Relaxed crystal structures

TiMnCo4Si2 (R-3m), relaxed in r2SCAN:
{"group": "R-3m", "cell": {"a": 4.002, "c": 19.532}, "sites": [["Mn", "3a", 0, 0, 0], ["Ti", "3b", 0, 0, 0.5], ["Co", "6c", 0, 0, 0.1251], ["Co", "6c", 0, 0, 0.3751], ["Si", "6c", 0, 0, 0.2513]]}
